Relaxed crystal structures

La2SbTe (R-3m), relaxed in LDA:
{"group": "R-3m", "cell": {"a": 4.513, "c": 22.042}, "sites": [["Sb", "3a", 0, 0, 0], ["Te", "3b", 0, 0, 0.5], ["La", "6c", 0, 0, 0.2521]]}

CsLa2ThSb2Te2 (R-3m), relaxed in r2SCAN+rVV10:
{"group": "R-3m", "cell": {"a": 4.601, "c": 49.266}, "sites": [["Cs", "3a", 0, 0, 0], ["Th", "3b", 0, 0, 0.5], ["La", "6c", 0, 0, 0.2419], ["Sb", "6c", 0, 0, 0.1302], ["Te", "6c", 0, 0, 0.388]]}

KLa2ThSb2Te2 (R-3m), relaxed in r2SCAN+rVV10:
{"group": "R-3m", "cell": {"a": 4.586, "c": 46.91}, "sites": [["K", "3a", 0, 0, 0], ["Th", "3b", 0, 0, 0.5], ["La", "6c", 0, 0, 0.246], ["Sb", "6c", 0, 0, 0.1282], ["Te", "6c", 0, 0, 0.3819]]}

CsSc3Sb2Te2 (R-3m), relaxed in r2SCAN+rVV10:
{"group": "R-3m", "cell": {"a": 4.208, "c": 46.862}, "sites": [["Cs", "3a", 0, 0, 0], ["Sc", "3b", 0, 0, 0.5], ["Sc", "6c", 0, 0, 0.2385], ["Sb", "6c", 0, 0, 0.131], ["Te", "6c", 0, 0, 0.3935]]}

KY2ThSb2Te2 (R-3m), relaxed in r2SCAN+rVV10:
{"group": "R-3m", "cell": {"a": 4.43, "c": 46.265}, "sites": [["K", "3a", 0, 0, 0], ["Th", "3b", 0, 0, 0.5], ["Y", "6c", 0, 0, 0.2457], ["Sb", "6c", 0, 0, 0.1259], ["Te", "6c", 0, 0, 0.3839]]}

RbLa2ThSb2Te2 (R-3m), relaxed in r2SCAN+rVV10:
{"group": "R-3m", "cell": {"a": 4.595, "c": 47.961}, "sites": [["Rb", "3a", 0, 0, 0], ["Th", "3b", 0, 0, 0.5], ["La", "6c", 0, 0, 0.244], ["Sb", "6c", 0, 0, 0.1291], ["Te", "6c", 0, 0, 0.3848]]}

RbY2ThSb2Te2 (R-3m), relaxed in r2SCAN+rVV10:
{"group": "R-3m", "cell": {"a": 4.441, "c": 47.257}, "sites": [["Rb", "3a", 0, 0, 0], ["Th", "3b", 0, 0, 0.5], ["Y", "6c", 0, 0, 0.2438], ["Sb", "6c", 0, 0, 0.1269], ["Te", "6c", 0, 0, 0.3867]]}

RbLa7Sb4Te4 (R-3m), relaxed in r2SCAN+rVV10:
{"group": "R-3m", "cell": {"a": 4.624, "c": 93.006}, "sites": [["Rb", "3a", 0, 0, 0], ["La", "3b", 0, 0, 0.5], ["La", "6c", 0, 0, 0.1261], ["La", "6c", 0, 0, 0.247], ["La", "6c", 0, 0, 0.3791], ["Sb", "6c", 0, 0, 0.0663], ["Sb", "6c", 0, 0, 0.4401], ["Te", "6c", 0, 0, 0.1866], ["Te", "6c", 0, 0, 0.3069]]}

KY2ThSb2Te2 (R3m), relaxed in r2SCAN+rVV10:
{"group": "R3m", "cell": {"a": 4.432, "c": 46.196}, "sites": [["K", "3a", 0, 0, 0], ["Sb", "3a", 0, 0, 0.1329], ["Y", "3a", 0, 0, 0.2465], ["Te", "3a", 0, 0, 0.3852], ["Y", "3a", 0, 0, 0.5041], ["Te", "3a", 0, 0, 0.6175], ["Th", "3a", 0, 0, 0.7599], ["Sb", "3a", 0, 0, 0.8753]]}

KY2ThSb2Te2 (P63/mmc), relaxed in r2SCAN+rVV10:
{"group": "P6_3/mmc", "cell": {"a": 4.426, "c": 30.965}, "sites": [["Th", "2a", 0, 0, 0], ["K", "2c", "1/3", "2/3", 0.25], ["Sb", "4f", "1/3", "2/3", 0.061], ["Y", "4f", "1/3", "2/3", 0.6182], ["Te", "4e", 0, 0, 0.1736]]}
